Relaxed surfaces of TiHfMg2N4 (R-3m)

Miller indices refer to the conventional cell with roughly a = 3.1 Å, c = 30.1 Å. A slab's termination, or an adsorbate's site, needn't be the most stable one. Unless it was free, the lattice is the bulk crystal's, which may come from another functional.

A (01-18) slab (5 Hf, 10 Mg, 20 N and 5 Ti atoms), relaxed in r2SCAN with the first 8 atoms held:
40
Lattice="3.1021 0 0 0 12.3754 0 0 0 23.9236" pbc="T T F"
N 0 6.033 11.881
Mg 1.551 7.645 11.928
N 0 12.313 11.947
Mg 1.551 1.554 11.996
N 0 3.166 12.042
Ti 1.551 4.599 11.962
N 0 9.261 11.977
Hf 1.551 10.787 11.962
N 0 0.008 7.544
Hf 1.551 1.606 7.545
N 0 3.051 7.484
Mg 1.551 4.62 7.619
N 0 9.04 7.61
Mg 1.551 10.678 7.561
N 0 6.22 7.774
Ti 1.551 7.716 7.824
N 1.551 1.504 9.654
N 1.551 7.585 9.737
Hf 0 12.316 9.689
Mg 0 3.082 9.792
Ti 0 6.054 9.759
Mg 0 9.196 9.789
N 1.551 10.822 9.788
N 1.551 4.686 9.869
Mg 0 0.002 14.135
N 1.551 4.513 14.055
Mg 0 6.116 14.132
N 1.551 10.752 14.136
N 1.551 1.614 14.187
Ti 0 3.144 14.165
Hf 0 9.258 14.234
N 1.551 7.694 14.27
Ti 1.551 1.483 16.099
N 0 2.979 16.149
N 0 0.158 16.313
Mg 1.551 4.579 16.304
N 0 6.148 16.44
Hf 1.551 7.593 16.378
N 0 9.19 16.379
Mg 1.551 10.896 16.362
